Relaxed structures from a DFT study of Hf on W's site in free-standing monolayer 2H-WS2

They can include metastable forms and reference structures, such as a clean host or a free molecule. Learned potentials proposed many of the starting structures, and made any amorphous part.

A slab (HfS72W35, net moment 2 μB), relaxed in HSE06:
108
Lattice="18.9535 0 0 -9.4768 16.4142 0 0 0 19" pbc="T T F"
S 3.174 1.832 7.942
S 6.327 1.825 7.942
S 9.476 1.826 7.94
S 12.631 1.827 7.942
S -0.009 1.94 7.919
S -1.589 4.616 7.933
S 1.593 4.591 7.943
S 4.745 4.566 7.942
S 7.901 4.561 7.94
S 11.055 4.56 7.942
S 14.21 4.565 7.94
S -3.161 7.308 7.939
S 0.002 7.312 7.938
S 3.161 7.305 7.937
S 6.32 7.293 7.94
S 9.477 7.293 7.942
S 12.635 7.295 7.94
S -4.728 10.022 7.939
S -1.575 10.033 7.937
S 1.576 10.031 7.938
S 4.728 10.019 7.939
S 7.898 10.024 7.942
S 11.058 10.024 7.94
S -6.273 12.73 7.932
S 6.274 12.727 7.929
S -3.142 12.76 7.938
S -0.001 12.763 7.938
S 3.141 12.756 7.94
S -7.801 15.436 7.919
S 7.799 15.445 7.933
S -4.703 15.498 7.943
S -1.569 15.499 7.937
S 1.564 15.498 7.939
S 4.683 15.483 7.93
S 15.799 1.819 7.961
S 9.476 12.772 7.962
Hf 0.025 0.013 9.5
W 3.204 0.008 9.5
W 9.474 0 9.5
W 4.747 2.74 9.5
W 7.902 2.739 9.5
W 11.053 2.736 9.5
W 14.212 2.741 9.5
W -1.582 2.822 9.5
W 1.609 2.77 9.5
W -3.17 5.491 9.5
W 0 5.499 9.5
W 3.169 5.493 9.5
W 6.324 5.473 9.5
W 9.477 5.471 9.5
W 12.634 5.474 9.5
W -4.738 8.207 9.5
W -1.578 8.217 9.5
W 1.582 8.214 9.5
W 4.738 8.204 9.5
W 7.896 8.204 9.5
W 11.058 8.204 9.5
W -6.306 10.923 9.5
W -3.149 10.939 9.5
W 0 10.943 9.5
W 3.15 10.935 9.5
W 6.304 10.923 9.5
W 9.48 10.937 9.5
W -7.823 13.632 9.5
W 7.822 13.62 9.5
W -4.714 13.665 9.5
W -1.572 13.676 9.5
W 1.569 13.674 9.5
W 4.714 13.664 9.5
W -3.135 16.411 9.5
W 3.135 16.411 9.5
W 6.231 16.379 9.5
S 15.799 1.819 11.038
S 9.475 12.772 11.038
S 3.174 1.832 11.057
S 6.327 1.825 11.058
S 9.476 1.826 11.059
S 12.631 1.827 11.057
S -0.009 1.94 11.081
S -1.589 4.616 11.067
S 1.593 4.591 11.057
S 4.745 4.566 11.058
S 7.901 4.561 11.06
S 11.055 4.56 11.058
S 14.21 4.564 11.059
S -3.161 7.308 11.06
S 0.002 7.312 11.061
S 3.161 7.305 11.063
S 6.32 7.293 11.059
S 9.477 7.293 11.058
S 12.635 7.295 11.06
S -4.728 10.022 11.06
S -1.575 10.033 11.062
S 1.576 10.031 11.061
S 4.728 10.019 11.061
S 7.898 10.024 11.057
S 11.058 10.024 11.06
S -6.273 12.73 11.067
S 6.274 12.727 11.07
S -3.142 12.759 11.061
S -0.001 12.763 11.061
S 3.141 12.756 11.06
S -7.801 15.436 11.081
S 7.799 15.445 11.067
S -4.703 15.498 11.057
S -1.569 15.499 11.063
S 1.564 15.498 11.061
S 4.683 15.483 11.07

A slab (HfS72W35), relaxed in HSE06:
108
Lattice="18.9535 0 0 -9.4768 16.4142 0 0 0 19" pbc="T T F"
S 3.171 1.831 7.945
S 6.327 1.826 7.943
S 9.477 1.826 7.941
S 12.63 1.826 7.942
S -0.005 1.947 7.927
S -1.591 4.619 7.936
S 1.594 4.599 7.943
S 4.745 4.566 7.943
S 7.901 4.561 7.941
S 11.055 4.56 7.942
S 14.21 4.564 7.942
S -3.162 7.31 7.939
S 0.002 7.315 7.938
S 3.162 7.307 7.937
S 6.32 7.294 7.941
S 9.477 7.293 7.942
S 12.634 7.294 7.94
S -4.727 10.021 7.939
S -1.575 10.033 7.937
S 1.576 10.031 7.938
S 4.727 10.018 7.938
S 7.897 10.024 7.942
S 11.057 10.024 7.941
S -6.271 12.727 7.936
S 6.272 12.725 7.934
S -3.14 12.758 7.938
S -0.001 12.762 7.938
S 3.138 12.754 7.938
S -7.793 15.435 7.927
S 7.794 15.442 7.942
S -4.696 15.495 7.943
S -1.567 15.498 7.937
S 1.563 15.498 7.939
S 4.68 15.483 7.935
S 15.799 1.822 7.96
S 9.478 12.771 7.96
Hf 0.025 0.014 9.5
W 3.212 0.001 9.5
W 9.475 0 9.5
W 4.746 2.74 9.5
W 7.902 2.739 9.5
W 11.054 2.737 9.5
W 14.213 2.738 9.501
W -1.587 2.821 9.5
W 1.607 2.781 9.5
W -3.172 5.495 9.5
W 0.002 5.503 9.5
W 3.17 5.496 9.5
W 6.324 5.473 9.5
W 9.477 5.471 9.5
W 12.633 5.474 9.5
W -4.739 8.207 9.5
W -1.579 8.217 9.5
W 1.582 8.216 9.5
W 4.737 8.205 9.5
W 7.897 8.204 9.5
W 11.057 8.203 9.5
W -6.304 10.92 9.5
W -3.149 10.938 9.5
W 0 10.942 9.5
W 3.149 10.935 9.5
W 6.302 10.919 9.5
W 9.478 10.939 9.5
W -7.826 13.628 9.5
W 7.826 13.624 9.5
W -4.71 13.664 9.5
W -1.57 13.676 9.5
W 1.568 13.673 9.5
W 4.708 13.66 9.5
W -3.132 16.411 9.5
W 3.131 16.412 9.501
W 6.237 16.38 9.501
S 15.799 1.823 11.041
S 9.478 12.771 11.04
S 3.171 1.831 11.056
S 6.327 1.826 11.058
S 9.477 1.826 11.06
S 12.63 1.826 11.059
S -0.005 1.946 11.073
S -1.59 4.619 11.064
S 1.594 4.599 11.058
S 4.745 4.566 11.058
S 7.901 4.561 11.06
S 11.055 4.56 11.059
S 14.21 4.564 11.059
S -3.161 7.31 11.061
S 0.002 7.315 11.062
S 3.162 7.307 11.063
S 6.32 7.294 11.059
S 9.477 7.293 11.059
S 12.635 7.294 11.06
S -4.727 10.021 11.061
S -1.575 10.033 11.062
S 1.575 10.032 11.062
S 4.726 10.018 11.062
S 7.897 10.024 11.058
S 11.058 10.024 11.059
S -6.271 12.727 11.064
S 6.272 12.725 11.066
S -3.14 12.758 11.062
S -0.001 12.762 11.062
S 3.137 12.754 11.062
S -7.794 15.435 11.072
S 7.795 15.442 11.059
S -4.696 15.495 11.058
S -1.567 15.498 11.063
S 1.563 15.498 11.062
S 4.68 15.483 11.066

A slab (HfS72W35, charge +2), relaxed in HSE06:
108
Lattice="18.9535 0 0 -9.4768 16.4142 0 0 0 19" pbc="T T F"
S 6.329 1.829 7.939
S 9.477 1.823 7.936
S 12.625 1.829 7.939
S -1.597 4.639 7.928
S 1.598 4.639 7.927
S 4.748 4.56 7.942
S 7.898 4.562 7.94
S 11.057 4.562 7.94
S 14.206 4.56 7.942
S -3.164 7.316 7.937
S 0 7.322 7.938
S 3.165 7.316 7.937
S 6.325 7.296 7.937
S 9.477 7.288 7.937
S 12.629 7.296 7.937
S -4.727 10.017 7.933
S -1.578 10.036 7.935
S 1.579 10.036 7.935
S 4.727 10.017 7.933
S 7.892 10.02 7.94
S 11.062 10.02 7.94
S -6.288 12.727 7.946
S 6.288 12.727 7.946
S 9.477 12.745 7.944
S -3.135 12.753 7.935
S 0 12.758 7.934
S 3.136 12.753 7.935
S -7.774 15.448 7.936
S 7.775 15.447 7.937
S -4.668 15.474 7.932
S -1.565 15.498 7.939
S 1.566 15.498 7.939
S 4.669 15.474 7.933
S 3.143 1.824 7.962
S 15.81 1.824 7.961
S 0 1.957 7.953
W 6.344 0.007 9.5
W 9.477 0.001 9.5
W 12.61 0.007 9.5
W 4.737 2.728 9.5
W 7.906 2.736 9.5
W 11.048 2.736 9.5
W 14.217 2.728 9.5
W -1.591 2.856 9.5
W 1.592 2.856 9.5
W 0 5.504 9.5
W 3.178 5.498 9.5
W 6.32 5.479 9.5
W 9.477 5.469 9.5
W 12.634 5.479 9.5
W 15.776 5.499 9.5
W -1.581 8.224 9.5
W 1.582 8.225 9.5
W 4.743 8.206 9.5
W 7.903 8.201 9.5
W 11.052 8.201 9.5
W 14.211 8.206 9.5
W -6.296 10.913 9.5
W -3.153 10.936 9.5
W 0 10.941 9.5
W 3.154 10.936 9.5
W 6.297 10.913 9.5
W 9.477 10.929 9.5
W -7.873 13.635 9.5
W 7.874 13.635 9.5
W -4.705 13.656 9.5
W -1.565 13.67 9.5
W 1.566 13.67 9.5
W 4.706 13.656 9.5
W -6.22 16.366 9.5
W 6.221 16.366 9.5
Hf 9.477 16.381 9.499
S 3.144 1.824 11.038
S 15.81 1.824 11.039
S 0.001 1.955 11.046
S 6.329 1.829 11.061
S 9.477 1.823 11.065
S 12.625 1.829 11.061
S -1.597 4.638 11.073
S 1.598 4.639 11.073
S 4.748 4.56 11.058
S 7.898 4.562 11.06
S 11.057 4.562 11.06
S 14.206 4.56 11.058
S -3.164 7.316 11.063
S 0 7.322 11.062
S 3.165 7.316 11.063
S 6.325 7.296 11.063
S 9.477 7.288 11.063
S 12.629 7.296 11.063
S -4.727 10.017 11.067
S -1.578 10.036 11.065
S 1.579 10.036 11.065
S 4.727 10.017 11.067
S 7.892 10.02 11.06
S 11.062 10.02 11.06
S -6.288 12.727 11.054
S 6.289 12.728 11.054
S 9.477 12.745 11.056
S -3.135 12.753 11.065
S 0 12.758 11.066
S 3.136 12.753 11.065
S -7.775 15.448 11.062
S 7.776 15.448 11.062
S -4.669 15.474 11.068
S -1.565 15.498 11.062
S 1.566 15.498 11.062
S 4.669 15.474 11.067

A slab (HfS72W35, charge -1, net moment 1 μB), relaxed in r2SCAN+rVV10:
108
Lattice="19.0199 0 0 -9.5099 16.4717 0 0 0 19" pbc="T T F"
S 3.173 1.83 7.947
S 6.346 1.83 7.938
S 9.511 1.83 7.937
S 12.677 1.83 7.939
S 15.851 1.829 7.949
S 0.001 1.936 7.923
S -1.594 4.618 7.935
S 1.596 4.616 7.936
S 4.759 4.579 7.938
S 7.927 4.575 7.937
S 11.095 4.575 7.938
S 14.263 4.578 7.938
S -3.17 7.333 7.934
S 0.002 7.338 7.934
S 3.173 7.332 7.934
S 6.342 7.32 7.938
S 9.511 7.319 7.938
S 12.681 7.319 7.937
S -4.744 10.058 7.934
S -1.58 10.067 7.934
S 1.583 10.067 7.934
S 4.746 10.058 7.934
S 7.924 10.061 7.939
S 11.098 10.061 7.939
S -6.307 12.781 7.936
S -3.153 12.802 7.934
S 0.002 12.807 7.934
S 3.156 12.801 7.934
S 6.31 12.781 7.937
S 9.512 12.809 7.947
S -7.831 15.502 7.922
S -4.712 15.543 7.936
S 4.714 15.543 7.936
S 7.833 15.502 7.923
S -1.572 15.551 7.934
S 1.575 15.551 7.934
W 4.758 2.746 9.5
W 7.929 2.746 9.5
W 11.094 2.745 9.5
W 14.265 2.746 9.5
W -1.595 2.801 9.5
W 1.599 2.798 9.5
W -3.177 5.512 9.5
W 0.001 5.519 9.5
W 3.179 5.512 9.5
W 6.343 5.491 9.5
W 9.511 5.49 9.5
W 12.679 5.491 9.5
W -4.752 8.236 9.5
W -1.583 8.245 9.5
W 1.586 8.245 9.5
W 4.754 8.236 9.5
W 7.926 8.233 9.5
W 11.096 8.232 9.5
W -6.323 10.963 9.5
W -3.16 10.976 9.5
W 0.001 10.98 9.5
W 3.163 10.976 9.5
W 6.326 10.962 9.5
W 9.511 10.978 9.5
W -7.883 13.686 9.5
W -4.729 13.711 9.5
W -1.575 13.721 9.5
W 1.578 13.721 9.5
W 4.731 13.711 9.5
W 7.887 13.687 9.5
Hf -9.507 16.469 9.5
W -6.285 16.456 9.5
W -3.145 16.466 9.5
W 0.001 16.469 9.5
W 3.148 16.467 9.5
W 6.286 16.453 9.501
S 3.173 1.83 11.053
S 6.346 1.83 11.061
S 9.511 1.83 11.063
S 12.677 1.83 11.062
S 15.851 1.83 11.052
S 0.001 1.936 11.077
S -1.594 4.618 11.064
S 1.597 4.616 11.064
S 4.759 4.578 11.061
S 7.927 4.575 11.062
S 11.095 4.575 11.062
S 14.263 4.578 11.062
S -3.17 7.333 11.065
S 0.001 7.338 11.066
S 3.173 7.332 11.066
S 6.342 7.319 11.063
S 9.511 7.319 11.063
S 12.681 7.32 11.063
S -4.743 10.058 11.066
S -1.58 10.067 11.065
S 1.583 10.067 11.065
S 4.746 10.058 11.066
S 7.924 10.061 11.062
S 11.098 10.061 11.062
S -6.307 12.781 11.064
S -3.153 12.802 11.065
S 0.001 12.806 11.065
S 3.156 12.801 11.066
S 6.31 12.781 11.064
S 9.512 12.809 11.053
S -7.83 15.502 11.078
S -4.712 15.543 11.064
S 4.714 15.543 11.065
S 7.834 15.503 11.078
S -1.572 15.551 11.066
S 1.574 15.551 11.066

A slab (HfS72W35, charge -1, net moment 1 μB), relaxed in HSE06:
108
Lattice="18.9535 0 0 -9.4768 16.4142 0 0 0 19" pbc="T T F"
S 6.324 1.825 7.943
S 9.477 1.824 7.941
S 12.632 1.824 7.942
S -0.001 1.938 7.927
S -1.589 4.607 7.939
S 1.591 4.601 7.94
S 4.742 4.564 7.943
S 7.899 4.56 7.942
S 11.056 4.56 7.942
S 14.213 4.563 7.942
S -3.16 7.309 7.938
S 0.001 7.314 7.938
S 3.161 7.308 7.938
S 6.319 7.294 7.942
S 9.477 7.293 7.941
S 12.635 7.294 7.941
S -4.728 10.023 7.938
S -1.576 10.033 7.938
S 1.576 10.033 7.938
S 4.728 10.023 7.938
S 7.895 10.025 7.942
S 11.058 10.025 7.943
S -6.287 12.736 7.94
S 6.287 12.735 7.94
S -3.144 12.758 7.938
S 0 12.762 7.938
S 3.143 12.756 7.938
S -7.797 15.445 7.92
S 7.798 15.446 7.927
S -4.697 15.491 7.94
S -1.568 15.497 7.938
S 1.567 15.497 7.938
S 4.692 15.487 7.938
S 3.163 1.825 7.951
S 15.797 1.822 7.955
S 9.478 12.763 7.951
W 4.742 2.738 9.5
W 7.901 2.737 9.5
W 11.055 2.736 9.499
W 14.214 2.736 9.499
W -1.589 2.8 9.5
W 1.596 2.789 9.5
W -3.168 5.495 9.5
W 0.001 5.502 9.5
W 3.168 5.494 9.5
W 6.321 5.473 9.5
W 9.477 5.471 9.499
W 12.634 5.472 9.499
W -4.737 8.208 9.499
W -1.579 8.217 9.5
W 1.58 8.217 9.5
W 4.737 8.208 9.5
W 7.898 8.204 9.5
W 11.057 8.203 9.499
W -6.302 10.924 9.5
W -3.151 10.938 9.499
W 0 10.943 9.499
W 3.151 10.937 9.499
W 6.302 10.923 9.5
W 9.477 10.938 9.5
W -7.859 13.635 9.5
W 7.859 13.638 9.5
W -4.714 13.664 9.5
W -1.571 13.674 9.499
W 1.571 13.673 9.499
W 4.712 13.662 9.499
Hf -9.464 16.407 9.5
W -6.261 16.403 9.5
W -3.135 16.41 9.5
W -0.001 16.412 9.499
W 3.134 16.41 9.499
W 6.257 16.391 9.5
S 3.163 1.825 11.049
S 15.797 1.822 11.044
S 9.478 12.762 11.049
S 6.324 1.824 11.057
S 9.477 1.824 11.057
S 12.631 1.824 11.056
S -0.001 1.938 11.073
S -1.59 4.607 11.061
S 1.591 4.601 11.06
S 4.742 4.564 11.057
S 7.899 4.56 11.058
S 11.056 4.56 11.057
S 14.213 4.563 11.057
S -3.161 7.309 11.061
S 0.001 7.314 11.061
S 3.161 7.308 11.061
S 6.319 7.295 11.058
S 9.477 7.293 11.058
S 12.635 7.294 11.057
S -4.728 10.023 11.061
S -1.576 10.033 11.061
S 1.576 10.033 11.061
S 4.728 10.023 11.061
S 7.895 10.025 11.057
S 11.059 10.025 11.056
S -6.287 12.736 11.059
S 6.287 12.735 11.059
S -3.144 12.758 11.061
S 0 12.762 11.06
S 3.143 12.756 11.061
S -7.797 15.444 11.08
S 7.797 15.446 11.072
S -4.697 15.491 11.06
S -1.568 15.497 11.061
S 1.567 15.497 11.06
S 4.692 15.487 11.06

A slab (HfS72W35, charge -2), relaxed in r2SCAN+rVV10:
108
Lattice="19.0199 0 0 -9.5099 16.4717 0 0 0 19" pbc="T T F"
S 3.172 1.831 7.947
S 6.343 1.828 7.94
S 9.51 1.828 7.939
S 12.678 1.829 7.939
S 15.849 1.831 7.946
S 0.001 1.918 7.904
S -1.591 4.602 7.935
S 1.592 4.602 7.936
S 4.755 4.578 7.94
S 7.925 4.575 7.94
S 11.096 4.575 7.939
S 14.265 4.578 7.939
S -3.169 7.33 7.936
S 0 7.332 7.936
S 3.169 7.329 7.936
S 6.339 7.321 7.939
S 9.51 7.321 7.939
S 12.682 7.321 7.939
S -4.746 10.062 7.936
S -1.581 10.068 7.936
S 1.582 10.067 7.936
S 4.747 10.062 7.935
S 7.923 10.064 7.939
S 11.098 10.064 7.939
S -6.319 12.793 7.935
S -3.16 12.805 7.937
S 0 12.807 7.936
S 3.161 12.805 7.935
S 6.32 12.793 7.934
S 9.511 12.81 7.945
S -7.847 15.513 7.904
S -4.727 15.548 7.935
S 4.73 15.548 7.934
S 7.85 15.513 7.903
S -1.577 15.551 7.937
S 1.578 15.551 7.936
Hf 0.001 0 9.5
W 4.757 2.746 9.501
W 7.927 2.744 9.501
W 11.094 2.744 9.5
W 14.264 2.746 9.5
W -1.597 2.784 9.5
W 1.598 2.784 9.501
W -3.171 5.508 9.5
W 0 5.509 9.501
W 3.172 5.507 9.501
W 6.34 5.492 9.501
W 9.511 5.49 9.5
W 12.68 5.492 9.5
W -4.751 8.238 9.5
W -1.583 8.243 9.501
W 1.584 8.243 9.501
W 4.752 8.238 9.501
W 7.924 8.235 9.5
W 11.097 8.235 9.5
W -6.325 10.972 9.5
W -3.162 10.978 9.501
W 0.001 10.981 9.501
W 3.164 10.978 9.5
W 6.326 10.972 9.5
W 9.51 10.979 9.5
W -7.897 13.696 9.5
W -4.738 13.717 9.501
W -1.578 13.721 9.501
W 1.58 13.721 9.5
W 4.739 13.717 9.499
W 7.899 13.696 9.499
W -6.299 16.463 9.501
W -3.154 16.464 9.501
W 0.001 16.467 9.501
W 3.155 16.464 9.5
W 6.301 16.463 9.5
S 3.172 1.83 11.055
S 6.343 1.829 11.062
S 9.511 1.828 11.062
S 12.678 1.828 11.061
S 15.849 1.83 11.054
S 0 1.917 11.097
S -1.591 4.602 11.066
S 1.591 4.602 11.067
S 4.756 4.578 11.062
S 7.926 4.575 11.062
S 11.096 4.575 11.061
S 14.265 4.578 11.061
S -3.169 7.33 11.065
S 0 7.332 11.065
S 3.17 7.33 11.065
S 6.339 7.321 11.062
S 9.51 7.321 11.062
S 12.681 7.321 11.062
S -4.746 10.062 11.065
S -1.581 10.068 11.065
S 1.583 10.068 11.065
S 4.748 10.062 11.065
S 7.923 10.065 11.061
S 11.098 10.064 11.061
S -6.32 12.793 11.066
S -3.16 12.805 11.065
S 0.001 12.807 11.065
S 3.161 12.805 11.064
S 6.321 12.793 11.064
S 9.51 12.81 11.054
S -7.848 15.513 11.097
S -4.728 15.548 11.067
S 4.729 15.548 11.065
S 7.85 15.512 11.096
S -1.576 15.551 11.065
S 1.579 15.551 11.065

A slab (HfS72W35, charge -2), relaxed in HSE06:
108
Lattice="18.9535 0 0 -9.4768 16.4142 0 0 0 19" pbc="T T F"
S 6.322 1.823 7.945
S 9.477 1.823 7.942
S 12.632 1.823 7.942
S 0.001 1.917 7.907
S -1.586 4.587 7.939
S 1.586 4.586 7.94
S 4.739 4.563 7.945
S 7.897 4.56 7.943
S 11.056 4.56 7.943
S 14.214 4.564 7.943
S -3.158 7.305 7.94
S 0 7.306 7.94
S 3.158 7.304 7.941
S 6.317 7.295 7.943
S 9.477 7.295 7.943
S 12.637 7.296 7.942
S -4.73 10.027 7.94
S -1.576 10.032 7.94
S 1.577 10.032 7.94
S 4.73 10.026 7.939
S 7.895 10.028 7.943
S 11.059 10.028 7.943
S -6.297 12.747 7.94
S 6.298 12.747 7.938
S -3.149 12.761 7.94
S 0 12.763 7.939
S 3.149 12.76 7.939
S -7.815 15.455 7.907
S -4.711 15.494 7.94
S -1.572 15.497 7.94
S 1.571 15.497 7.939
S 4.712 15.494 7.938
S 7.817 15.456 7.905
S 3.162 1.825 7.953
S 15.792 1.826 7.95
S 9.478 12.764 7.951
Hf 0.001 0 9.5
W 4.742 2.738 9.501
W 7.9 2.735 9.5
W 11.054 2.735 9.499
W 14.212 2.738 9.499
W -1.595 2.776 9.5
W 1.595 2.776 9.501
W -3.161 5.489 9.5
W 0 5.491 9.5
W 3.161 5.488 9.501
W 6.319 5.473 9.501
W 9.477 5.472 9.5
W 12.635 5.473 9.499
W -4.735 8.209 9.5
W -1.578 8.215 9.5
W 1.579 8.215 9.5
W 4.735 8.209 9.5
W 7.896 8.206 9.5
W 11.057 8.206 9.5
W -6.304 10.932 9.5
W -3.152 10.94 9.5
W 0 10.943 9.499
W 3.152 10.939 9.499
W 6.304 10.932 9.499
W 9.477 10.939 9.5
W -7.869 13.645 9.5
W 7.87 13.645 9.499
W -4.721 13.669 9.5
W -1.573 13.674 9.5
W 1.573 13.674 9.499
W 4.722 13.669 9.498
W -6.274 16.407 9.501
W -3.142 16.407 9.501
W 0 16.411 9.499
W 3.143 16.407 9.498
W 6.275 16.407 9.498
S 15.791 1.825 11.048
S 9.476 12.764 11.048
S 3.162 1.825 11.05
S 6.322 1.823 11.057
S 9.478 1.823 11.057
S 12.632 1.822 11.055
S -0.001 1.917 11.094
S -1.586 4.587 11.061
S 1.586 4.587 11.062
S 4.739 4.563 11.057
S 7.898 4.56 11.057
S 11.056 4.56 11.056
S 14.214 4.563 11.055
S -3.158 7.305 11.059
S 0 7.307 11.06
S 3.158 7.305 11.06
S 6.317 7.296 11.057
S 9.477 7.295 11.056
S 12.637 7.296 11.057
S -4.73 10.027 11.06
S -1.576 10.033 11.06
S 1.577 10.033 11.06
S 4.73 10.027 11.059
S 7.894 10.028 11.056
S 11.059 10.028 11.056
S -6.297 12.747 11.061
S 6.297 12.747 11.059
S -3.148 12.761 11.06
S 0.001 12.763 11.059
S 3.149 12.761 11.058
S -7.816 15.455 11.095
S -4.71 15.494 11.062
S -1.571 15.497 11.06
S 1.572 15.497 11.059
S 4.711 15.494 11.059
S 7.816 15.455 11.093

A slab (HfS72W35, charge +2), relaxed in rev-vdW-DF2:
108
Lattice="19.0394 0 0 -9.5197 16.4886 0 0 0 19" pbc="T T F"
S 3.164 1.834 7.939
S 6.358 1.837 7.923
S 9.52 1.831 7.918
S 12.682 1.837 7.923
S 15.875 1.834 7.938
S 0 1.951 7.931
S -1.604 4.647 7.916
S 1.604 4.647 7.916
S 4.768 4.581 7.925
S 7.933 4.583 7.922
S 11.107 4.583 7.922
S 14.271 4.581 7.925
S -3.176 7.347 7.919
S 3.176 7.347 7.919
S 6.353 7.329 7.92
S 9.52 7.321 7.92
S 12.687 7.329 7.92
S 0 7.35 7.92
S -4.747 10.062 7.917
S -1.586 10.08 7.919
S 1.586 10.08 7.919
S 4.747 10.062 7.917
S 7.927 10.066 7.923
S 11.113 10.067 7.923
S -6.316 12.788 7.929
S -3.15 12.812 7.918
S 0 12.816 7.918
S 3.15 12.812 7.918
S 6.316 12.788 7.93
S 9.52 12.806 7.929
S -7.826 15.522 7.92
S -4.7 15.55 7.92
S 7.826 15.522 7.92
S -1.574 15.569 7.92
S 1.574 15.569 7.92
S 4.7 15.55 7.92
W 6.372 0.006 9.5
W 9.52 -0.001 9.5
W 12.668 0.006 9.5
W 4.758 2.741 9.5
W 14.282 2.741 9.5
W -1.598 2.842 9.5
W 1.597 2.843 9.5
W 7.943 2.75 9.5
W 11.097 2.75 9.5
W 0 5.526 9.5
W 3.193 5.522 9.5
W 6.348 5.503 9.5
W 9.52 5.493 9.5
W 12.691 5.503 9.5
W 15.847 5.522 9.5
W 4.762 8.242 9.5
W 7.938 8.239 9.5
W 11.102 8.239 9.5
W 14.278 8.242 9.5
W -1.586 8.258 9.5
W 1.586 8.258 9.5
W -6.326 10.964 9.5
W -3.168 10.987 9.5
W 0 10.989 9.5
W 3.168 10.987 9.5
W 6.326 10.964 9.5
W 9.52 10.979 9.5
W -7.906 13.701 9.5
W -4.728 13.719 9.5
W -1.573 13.735 9.5
W 1.573 13.735 9.5
W 4.728 13.719 9.5
W 7.906 13.702 9.5
W -6.268 16.456 9.5
W 6.268 16.456 9.5
Hf 9.52 16.471 9.499
S 3.164 1.834 11.061
S 6.358 1.837 11.077
S 9.52 1.831 11.082
S 12.682 1.837 11.077
S 15.875 1.835 11.062
S 0 1.949 11.068
S -1.604 4.647 11.084
S 1.604 4.647 11.084
S 4.768 4.581 11.076
S 7.933 4.583 11.078
S 11.107 4.583 11.078
S 14.271 4.581 11.076
S -3.176 7.347 11.081
S 3.176 7.347 11.081
S 6.353 7.329 11.08
S 9.52 7.321 11.08
S 12.687 7.329 11.08
S 0 7.35 11.081
S -4.747 10.062 11.084
S -1.586 10.08 11.082
S 1.586 10.08 11.082
S 4.748 10.062 11.084
S 7.927 10.066 11.077
S 11.112 10.067 11.077
S -6.317 12.788 11.071
S -3.15 12.813 11.083
S 0 12.816 11.083
S 3.15 12.812 11.083
S 6.316 12.788 11.07
S 9.52 12.805 11.071
S -7.827 15.523 11.079
S -4.701 15.55 11.08
S 7.827 15.523 11.079
S -1.574 15.569 11.08
S 1.574 15.569 11.08
S 4.701 15.55 11.08

A slab (HfS72W35, charge +1, net moment 1 μB), relaxed in rev-vdW-DF2:
108
Lattice="19.0394 0 0 -9.5197 16.4886 0 0 0 19" pbc="T T F"
S 3.174 1.828 7.938
S 6.353 1.837 7.925
S 9.522 1.835 7.922
S 12.684 1.833 7.924
S 15.86 1.836 7.933
S 0.005 1.95 7.924
S -1.601 4.632 7.927
S 1.6 4.64 7.921
S 4.768 4.586 7.924
S 7.936 4.58 7.923
S 11.103 4.582 7.922
S 14.274 4.587 7.924
S -3.178 7.345 7.919
S 3.177 7.343 7.92
S 6.348 7.328 7.921
S 9.521 7.326 7.923
S 12.691 7.325 7.922
S 0.001 7.353 7.919
S -4.746 10.065 7.92
S -1.582 10.077 7.92
S 1.581 10.079 7.919
S 4.749 10.066 7.92
S 7.932 10.066 7.924
S 11.106 10.068 7.925
S -6.3 12.78 7.92
S -3.153 12.813 7.92
S 0.002 12.82 7.92
S 3.152 12.811 7.919
S 6.302 12.784 7.922
S 9.524 12.826 7.938
S -7.829 15.513 7.928
S 7.833 15.509 7.925
S -4.698 15.555 7.92
S -1.57 15.567 7.919
S 1.57 15.568 7.919
S 4.708 15.559 7.927
Hf -0.002 0.001 9.5
W 6.378 0 9.5
W 9.519 0.002 9.5
W 12.661 -0.001 9.5
W 7.939 2.749 9.5
W -1.603 2.808 9.5
W 1.598 2.825 9.499
W 4.758 2.75 9.5
W 11.104 2.752 9.5
W 14.275 2.75 9.5
W -3.188 5.525 9.5
W 0 5.534 9.5
W 3.19 5.519 9.5
W 6.352 5.5 9.5
W 9.519 5.497 9.5
W 12.688 5.497 9.5
W -4.761 8.244 9.5
W 4.76 8.244 9.5
W 7.933 8.238 9.5
W 11.109 8.239 9.5
W -1.587 8.253 9.5
W 1.588 8.257 9.5
W -6.331 10.965 9.5
W -3.162 10.985 9.5
W -0.001 10.993 9.5
W 3.163 10.985 9.5
W 6.335 10.967 9.5
W 9.517 10.993 9.5
W -7.868 13.687 9.5
W -4.731 13.724 9.5
W -1.575 13.735 9.5
W 1.578 13.737 9.5
W 4.727 13.721 9.5
W 7.872 13.692 9.5
W -6.267 16.459 9.5
W 6.287 16.473 9.5
S 3.174 1.828 11.061
S 6.353 1.837 11.074
S 9.522 1.835 11.078
S 12.684 1.833 11.076
S 15.86 1.836 11.066
S 0.005 1.95 11.075
S -1.601 4.632 11.073
S 1.6 4.639 11.078
S 4.768 4.586 11.076
S 7.936 4.58 11.077
S 11.103 4.582 11.078
S 14.274 4.587 11.076
S -3.178 7.345 11.081
S 3.177 7.343 11.08
S 6.348 7.328 11.079
S 9.521 7.326 11.077
S 12.691 7.325 11.078
S 0.001 7.353 11.081
S -4.746 10.065 11.081
S -1.582 10.077 11.08
S 1.581 10.079 11.081
S 4.749 10.066 11.08
S 7.932 10.066 11.076
S 11.106 10.068 11.075
S -6.3 12.78 11.08
S -3.153 12.813 11.08
S 0.002 12.82 11.08
S 3.152 12.811 11.081
S 6.302 12.784 11.078
S 9.524 12.826 11.062
S -7.829 15.513 11.072
S 7.833 15.509 11.075
S -4.698 15.555 11.08
S -1.57 15.567 11.081
S 1.57 15.568 11.081
S 4.708 15.559 11.073
